Relaxed structures from a DFT study of CH3C(CH3)NC(CH3)N adsorbed on Co/Si-terminated CoSi(100)

They can include metastable forms and reference structures, such as a clean host or a free molecule. Learned potentials proposed many of the starting structures, and made any amorphous part.

A slab (C5Co48H9N2Si48), relaxed in rev-vdW-DF2 with the first 48 atoms held:
112
Lattice="12.4992 0 0 -3.1248 9.3744 0 0 0 25" pbc="T T F"
Co 0 2.219 6
Co 6.25 2.219 6
Co 3.125 5.344 6
Co 9.374 5.344 6
Co 0 8.469 6
Co 6.25 8.469 6
Si 0.983 0 6.055
Si 7.232 0 6.055
Si 4.107 3.125 6.055
Si 10.357 3.125 6.055
Si 0.983 6.25 6.055
Si 7.232 6.25 6.055
Si 4.687 0.58 6.874
Si 10.937 0.58 6.874
Co 2.468 1.562 6.929
Co 8.718 1.562 6.929
Si 1.562 3.704 6.874
Si 7.812 3.704 6.874
Co -0.657 4.687 6.929
Co 5.593 4.687 6.929
Si -1.562 6.829 6.874
Si 4.687 6.829 6.874
Co 2.468 7.812 6.929
Co 8.718 7.812 6.929
Co 4.687 2.468 8.21
Co 10.937 2.468 8.21
Co 1.562 5.593 8.21
Co 7.812 5.593 8.21
Co -1.562 8.718 8.21
Co 4.687 8.718 8.21
Si 0.58 1.562 8.264
Si 6.829 1.562 8.264
Si 3.704 4.687 8.264
Si 9.954 4.687 8.264
Si 0.58 7.812 8.264
Si 6.829 7.812 8.264
Co 5.344 0 9.139
Co 11.594 0 9.139
Si 3.125 0.983 9.084
Si 9.374 0.983 9.084
Co 2.219 3.125 9.139
Co 8.469 3.125 9.139
Si 0 4.107 9.084
Si 6.25 4.107 9.084
Co -0.906 6.25 9.139
Co 5.344 6.25 9.139
Si 3.125 7.232 9.084
Si 9.374 7.232 9.084
Co 0.009 2.221 10.423
Co 6.262 2.214 10.418
Co 3.14 5.337 10.426
Co 9.394 5.348 10.427
Co 0.027 8.489 10.419
Co 6.254 8.461 10.418
Si 0.99 0.009 10.509
Si 4.099 3.121 10.498
Si 10.359 3.133 10.473
Si 7.235 6.25 10.491
Si 0.99 6.255 10.489
Si 4.108 9.371 10.491
Si 4.712 0.559 11.299
Si 10.935 0.559 11.313
Co 8.728 1.541 11.3
Si 1.589 3.709 11.314
Si 7.817 3.696 11.295
Co -0.637 4.678 11.291
Co 5.609 4.66 11.303
Si -1.542 6.827 11.294
Si 4.694 6.814 11.301
Co 2.493 7.777 11.315
Co 8.731 7.804 11.323
Co 2.436 1.554 11.43
Co 4.73 2.465 12.587
Co 10.946 2.486 12.576
Co 1.607 5.604 12.608
Co 7.859 5.608 12.608
Co -1.482 8.696 12.603
Co 4.742 8.736 12.609
Si 6.863 1.558 12.844
Si 9.995 4.67 12.846
Si 6.855 7.783 12.811
Si 0.556 1.629 12.863
Si 3.734 4.662 12.861
Si 0.635 7.792 12.887
Co 8.464 3.083 13.404
Co -0.908 6.205 13.412
Co 5.337 6.194 13.407
Co 2.256 9.314 13.407
Si 3.313 0.914 13.547
Si 9.429 0.958 13.46
Si 0.053 4.099 13.453
Si 6.346 4.071 13.451
Si 9.475 7.146 13.451
Si 3.232 7.18 13.477
Co 8.455 9.269 13.471
Co 2.231 3.095 13.573
N 0.3 0.84 14.536
N 2.381 1.752 15.034
C 1.201 1.025 15.424
H 4.832 2.655 15.475
C 2.691 3.018 15.577
C 4.106 3.244 16.048
H 4.385 4.307 15.975
H 0.632 3.386 16.212
H 1.756 4.749 16.423
C 1.663 3.655 16.485
H -1.213 8.835 16.675
C 1.25 0.343 16.753
H 0.247 0.001 17.037
H 4.183 2.952 17.113
H 1.66 0.995 17.537
H 1.835 3.37 17.541

A slab (C5Co48H9N2Si48), relaxed in rev-vdW-DF2 with the first 48 atoms held:
112
Lattice="12.4992 0 0 -3.1248 9.3744 0 0 0 25" pbc="T T F"
Co 0 2.219 6
Co 6.25 2.219 6
Co 3.125 5.344 6
Co 9.374 5.344 6
Co 0 8.469 6
Co 6.25 8.469 6
Si 0.983 0 6.055
Si 7.232 0 6.055
Si 4.107 3.125 6.055
Si 10.357 3.125 6.055
Si 0.983 6.25 6.055
Si 7.232 6.25 6.055
Si 4.687 0.58 6.874
Si 10.937 0.58 6.874
Co 2.468 1.562 6.929
Co 8.718 1.562 6.929
Si 1.562 3.704 6.874
Si 7.812 3.704 6.874
Co -0.657 4.687 6.929
Co 5.593 4.687 6.929
Si -1.562 6.829 6.874
Si 4.687 6.829 6.874
Co 2.468 7.812 6.929
Co 8.718 7.812 6.929
Co 4.687 2.468 8.21
Co 10.937 2.468 8.21
Co 1.562 5.593 8.21
Co 7.812 5.593 8.21
Co -1.562 8.718 8.21
Co 4.687 8.718 8.21
Si 0.58 1.562 8.264
Si 6.829 1.562 8.264
Si 3.704 4.687 8.264
Si 9.954 4.687 8.264
Si 0.58 7.812 8.264
Si 6.829 7.812 8.264
Co 5.344 0 9.139
Co 11.594 0 9.139
Si 3.125 0.983 9.084
Si 9.374 0.983 9.084
Co 2.219 3.125 9.139
Co 8.469 3.125 9.139
Si 0 4.107 9.084
Si 6.25 4.107 9.084
Co -0.906 6.25 9.139
Co 5.344 6.25 9.139
Si 3.125 7.232 9.084
Si 9.374 7.232 9.084
Co 0.015 2.215 10.426
Co 6.274 2.22 10.429
Co 3.136 5.342 10.43
Co 9.397 5.338 10.415
Co 0.011 8.463 10.426
Co 6.261 8.477 10.429
Si 4.109 3.12 10.484
Si 10.366 3.125 10.487
Si 0.983 6.249 10.494
Si 7.231 6.258 10.467
Si -2.14 9.373 10.493
Si 4.112 9.373 10.495
Si 4.695 0.558 11.304
Si 10.948 0.575 11.3
Co 2.488 1.536 11.313
Si 1.567 3.694 11.304
Si 7.858 3.698 11.302
Co -0.64 4.659 11.31
Co 5.595 4.672 11.337
Si -1.556 6.816 11.3
Si 4.697 6.814 11.335
Co 2.485 7.785 11.318
Co 8.728 7.79 11.295
Co 8.722 1.572 11.352
Co 7.835 5.608 12.541
Co 4.719 2.464 12.598
Co 10.982 2.486 12.61
Co 1.604 5.619 12.615
Co -1.526 8.732 12.612
Co 4.722 8.729 12.617
Si 0.609 1.542 12.846
Si 3.713 4.689 12.803
Si 9.963 4.651 12.841
Si 0.6 7.79 12.849
Si 6.844 7.796 12.822
Si 6.87 1.499 12.857
Co 2.211 3.075 13.408
Si 6.321 3.9 13.355
Co -0.93 6.189 13.407
Si 9.456 7.171 13.442
Co 2.199 9.316 13.427
Co 8.457 9.313 13.401
Si 3.205 0.939 13.477
Si 9.472 0.931 13.467
Si 0.093 4.069 13.473
Si 3.207 7.207 13.506
Co 8.469 3.054 13.577
Co 5.329 6.244 13.556
N 6.199 4.934 14.787
N 8.063 3.676 15.508
C 7.165 4.797 15.641
H 10.285 2.323 15.83
H 8.218 6.601 15.942
H 9.191 1.034 16.383
C 7.569 5.924 16.537
C 9.541 2.062 16.593
C 8.398 3.018 16.59
H 6.684 6.502 16.834
H 8.139 5.612 17.419
H 10.011 2.042 17.59
H 6.667 3.627 17.758
C 7.625 3.107 17.874
H 7.429 2.083 18.233
H 8.212 3.603 18.665

A slab (C5Co48H9N2Si48), relaxed in rev-vdW-DF2 with the first 48 atoms held:
112
Lattice="12.4992 0 0 -3.1248 9.3744 0 0 0 25" pbc="T T F"
Co 0 2.219 6
Co 6.25 2.219 6
Co 3.125 5.344 6
Co 9.374 5.344 6
Co 0 8.469 6
Co 6.25 8.469 6
Si 0.983 0 6.055
Si 7.232 0 6.055
Si 4.107 3.125 6.055
Si 10.357 3.125 6.055
Si 0.983 6.25 6.055
Si 7.232 6.25 6.055
Si 4.687 0.58 6.874
Si 10.937 0.58 6.874
Co 2.468 1.562 6.929
Co 8.718 1.562 6.929
Si 1.562 3.704 6.874
Si 7.812 3.704 6.874
Co -0.657 4.687 6.929
Co 5.593 4.687 6.929
Si -1.562 6.829 6.874
Si 4.687 6.829 6.874
Co 2.468 7.812 6.929
Co 8.718 7.812 6.929
Co 4.687 2.468 8.21
Co 10.937 2.468 8.21
Co 1.562 5.593 8.21
Co 7.812 5.593 8.21
Co -1.562 8.718 8.21
Co 4.687 8.718 8.21
Si 0.58 1.562 8.264
Si 6.829 1.562 8.264
Si 3.704 4.687 8.264
Si 9.954 4.687 8.264
Si 0.58 7.812 8.264
Si 6.829 7.812 8.264
Co 5.344 0 9.139
Co 11.594 0 9.139
Si 3.125 0.983 9.084
Si 9.374 0.983 9.084
Co 2.219 3.125 9.139
Co 8.469 3.125 9.139
Si 0 4.107 9.084
Si 6.25 4.107 9.084
Co -0.906 6.25 9.139
Co 5.344 6.25 9.139
Si 3.125 7.232 9.084
Si 9.374 7.232 9.084
Co 0.016 2.215 10.426
Co 6.275 2.22 10.429
Co 3.137 5.342 10.43
Co 9.397 5.339 10.415
Co 0.011 8.463 10.426
Co 6.261 8.477 10.429
Si 0.985 -0.001 10.493
Si 7.237 -0.001 10.495
Si 4.109 3.12 10.484
Si 10.366 3.125 10.486
Si 0.983 6.249 10.494
Si 7.231 6.259 10.466
Si 4.696 0.558 11.304
Si 10.948 0.575 11.3
Co 2.488 1.537 11.313
Si 1.568 3.694 11.304
Si 7.857 3.699 11.302
Co -0.639 4.659 11.309
Co 5.596 4.672 11.338
Si -1.556 6.817 11.3
Si 4.698 6.814 11.335
Co 2.485 7.785 11.318
Co 8.728 7.791 11.295
Co 8.722 1.573 11.353
Co 7.835 5.61 12.539
Co 4.72 2.464 12.598
Co 10.983 2.486 12.608
Co 1.605 5.619 12.614
Co -1.525 8.732 12.612
Co 4.722 8.729 12.617
Si 0.609 1.543 12.846
Si 3.714 4.689 12.804
Si 9.965 4.654 12.837
Si 0.6 7.79 12.849
Si 6.844 7.797 12.821
Si 6.872 1.5 12.859
Co 2.211 3.075 13.408
Si 6.323 3.899 13.357
Co -0.929 6.189 13.407
Si 9.457 7.172 13.442
Co 2.2 9.317 13.427
Co 8.457 9.313 13.402
Si 3.205 0.94 13.477
Si 9.472 0.933 13.47
Si 0.093 4.069 13.472
Si 3.208 7.207 13.506
Co 8.472 3.058 13.574
Co 5.329 6.244 13.556
N 6.204 4.936 14.786
N 8.092 3.707 15.5
C 7.176 4.812 15.636
H 10.364 2.432 15.779
H 8.131 6.674 15.911
H 9.333 1.119 16.389
C 7.561 5.949 16.529
C 9.652 2.162 16.57
C 8.478 3.079 16.584
H 6.661 6.47 16.886
H 8.197 5.662 17.372
H 10.151 2.177 17.552
H 6.763 3.658 17.791
C 7.739 3.166 17.887
H 7.581 2.142 18.265
H 8.334 3.687 18.655

A slab (C5Co48H9N2Si48), relaxed in rev-vdW-DF2 with the first 48 atoms held:
112
Lattice="12.4992 0 0 -3.1248 9.3744 0 0 0 25" pbc="T T F"
Co 0 2.219 6
Co 6.25 2.219 6
Co 3.125 5.344 6
Co 9.374 5.344 6
Co 0 8.469 6
Co 6.25 8.469 6
Si 0.983 0 6.055
Si 7.232 0 6.055
Si 4.107 3.125 6.055
Si 10.357 3.125 6.055
Si 0.983 6.25 6.055
Si 7.232 6.25 6.055
Si 4.687 0.58 6.874
Si 10.937 0.58 6.874
Co 2.468 1.562 6.929
Co 8.718 1.562 6.929
Si 1.562 3.704 6.874
Si 7.812 3.704 6.874
Co -0.657 4.687 6.929
Co 5.593 4.687 6.929
Si -1.562 6.829 6.874
Si 4.687 6.829 6.874
Co 2.468 7.812 6.929
Co 8.718 7.812 6.929
Co 4.687 2.468 8.21
Co 10.937 2.468 8.21
Co 1.562 5.593 8.21
Co 7.812 5.593 8.21
Co -1.562 8.718 8.21
Co 4.687 8.718 8.21
Si 0.58 1.562 8.264
Si 6.829 1.562 8.264
Si 3.704 4.687 8.264
Si 9.954 4.687 8.264
Si 0.58 7.812 8.264
Si 6.829 7.812 8.264
Co 5.344 0 9.139
Co 11.594 0 9.139
Si 3.125 0.983 9.084
Si 9.374 0.983 9.084
Co 2.219 3.125 9.139
Co 8.469 3.125 9.139
Si 0 4.107 9.084
Si 6.25 4.107 9.084
Co -0.906 6.25 9.139
Co 5.344 6.25 9.139
Si 3.125 7.232 9.084
Si 9.374 7.232 9.084
Co 0.012 2.221 10.431
Co 6.275 2.212 10.411
Co 9.385 5.338 10.428
Co 3.137 5.354 10.434
Co 0.021 8.468 10.427
Co 6.264 8.462 10.424
Si 7.241 0 10.485
Si 4.108 3.134 10.467
Si 10.359 3.128 10.494
Si 7.233 6.246 10.496
Si 0.989 6.25 10.498
Si -2.142 9.372 10.481
Si 4.72 0.576 11.284
Si 10.942 0.57 11.3
Co 8.739 1.533 11.306
Co 2.468 1.559 11.333
Si 1.573 3.701 11.341
Si 7.817 3.69 11.303
Co -0.636 4.666 11.322
Co 5.603 4.659 11.306
Si -1.557 6.811 11.302
Si 4.703 6.821 11.3
Co 8.734 7.785 11.311
Co 2.467 7.833 11.367
Co 4.721 2.458 12.539
Co 10.978 2.498 12.614
Co 1.603 5.621 12.631
Co 7.846 5.604 12.614
Co -1.525 8.724 12.588
Co 4.726 8.736 12.601
Si 6.843 1.523 12.819
Si 0.582 1.571 12.79
Si 3.724 4.648 12.835
Si 0.606 7.769 12.832
Si 9.973 4.669 12.851
Si 6.856 7.795 12.851
Si 3.184 0.837 13.371
Co 8.445 3.06 13.408
Co -0.928 6.204 13.428
Co 5.333 6.186 13.405
Co 8.463 9.327 13.403
Si 9.474 0.943 13.463
Si 6.33 4.041 13.459
Si 0.078 4.096 13.513
Si 3.238 7.161 13.464
Si 9.457 7.197 13.474
Co 2.186 3.123 13.571
Co 2.214 9.3 13.664
N 2.907 1.699 14.876
N 4.956 0.704 15.341
C 3.865 1.419 15.74
H 7.537 0.55 15.768
C 2.473 8.958 15.783
H 0.655 7.786 15.994
H 4.475 8.173 16.113
C 3.896 9.095 16.268
H 2.154 6.896 16.382
C 1.654 7.875 16.447
C 3.887 1.99 17.128
H 4.372 2.981 17.101
H 3.876 9.303 17.355
H 2.864 2.118 17.501
H 1.532 8.111 17.521
H 4.464 1.357 17.816

A slab (C5Co48H9N2Si48), relaxed in rev-vdW-DF2 with the first 48 atoms held:
112
Lattice="12.4992 0 0 -3.1248 9.3744 0 0 0 25" pbc="T T F"
Co 0 2.219 6
Co 6.25 2.219 6
Co 3.125 5.344 6
Co 9.374 5.344 6
Co 0 8.469 6
Co 6.25 8.469 6
Si 0.983 0 6.055
Si 7.232 0 6.055
Si 4.107 3.125 6.055
Si 10.357 3.125 6.055
Si 0.983 6.25 6.055
Si 7.232 6.25 6.055
Si 4.687 0.58 6.874
Si 10.937 0.58 6.874
Co 2.468 1.562 6.929
Co 8.718 1.562 6.929
Si 1.562 3.704 6.874
Si 7.812 3.704 6.874
Co -0.657 4.687 6.929
Co 5.593 4.687 6.929
Si -1.562 6.829 6.874
Si 4.687 6.829 6.874
Co 2.468 7.812 6.929
Co 8.718 7.812 6.929
Co 4.687 2.468 8.21
Co 10.937 2.468 8.21
Co 1.562 5.593 8.21
Co 7.812 5.593 8.21
Co -1.562 8.718 8.21
Co 4.687 8.718 8.21
Si 0.58 1.562 8.264
Si 6.829 1.562 8.264
Si 3.704 4.687 8.264
Si 9.954 4.687 8.264
Si 0.58 7.812 8.264
Si 6.829 7.812 8.264
Co 5.344 0 9.139
Co 11.594 0 9.139
Si 3.125 0.983 9.084
Si 9.374 0.983 9.084
Co 2.219 3.125 9.139
Co 8.469 3.125 9.139
Si 0 4.107 9.084
Si 6.25 4.107 9.084
Co -0.906 6.25 9.139
Co 5.344 6.25 9.139
Si 3.125 7.232 9.084
Si 9.374 7.232 9.084
Co 0.019 2.241 10.436
Co 6.26 2.211 10.428
Co 3.147 5.337 10.418
Co 9.383 5.332 10.423
Co 6.26 8.466 10.416
Si 0.98 0.026 10.46
Si 4.116 3.117 10.492
Si 10.359 3.133 10.505
Si 0.997 6.236 10.463
Si 7.229 6.237 10.488
Co 0.022 8.475 10.451
Si 4.112 9.371 10.487
Si 4.718 0.568 11.346
Si 10.939 0.574 11.3
Co 2.499 1.542 11.333
Co 8.737 1.535 11.31
Si 1.583 3.704 11.297
Si 7.821 3.689 11.302
Co 5.617 4.654 11.312
Si -1.581 6.811 11.301
Si 4.701 6.813 11.298
Co 2.489 7.78 11.313
Co 8.699 7.782 11.282
Co -0.662 4.711 11.365
Co -1.598 8.718 12.506
Co 4.745 2.498 12.631
Co 10.986 2.49 12.623
Co 1.625 5.619 12.591
Co 7.871 5.606 12.616
Co 4.748 8.725 12.595
Si 0.565 7.732 12.701
Si 6.873 1.537 12.838
Si 3.748 4.684 12.848
Si 6.863 7.803 12.839
Si 0.617 1.544 12.857
Si 9.991 4.67 12.88
Co 2.191 3.144 13.446
Co 8.464 3.07 13.406
Co 5.364 6.193 13.398
Si 9.412 7.217 13.432
Co 8.462 9.33 13.407
Si 9.474 0.943 13.474
Si 3.177 1.158 13.531
Si 0.092 4.038 13.452
Si 6.357 4.066 13.481
Si 3.267 7.167 13.483
Co 2.334 9.293 13.462
Co -0.849 6.161 13.634
N 0.531 8.922 14.232
N -0.49 7.117 15.171
C 0.144 8.244 15.371
C -0.748 5.908 15.771
H 1.358 5.387 15.895
H 9.622 6.299 15.988
H 10.112 4.621 16.332
C 0.421 5.229 16.448
C 10.412 5.676 16.427
H 0.246 4.146 16.539
C 0.359 8.832 16.727
H 3.038 0.466 16.762
H 1.435 8.944 16.931
H 0.542 5.63 17.472
H 10.479 5.906 17.508
H -0.1 8.211 17.505
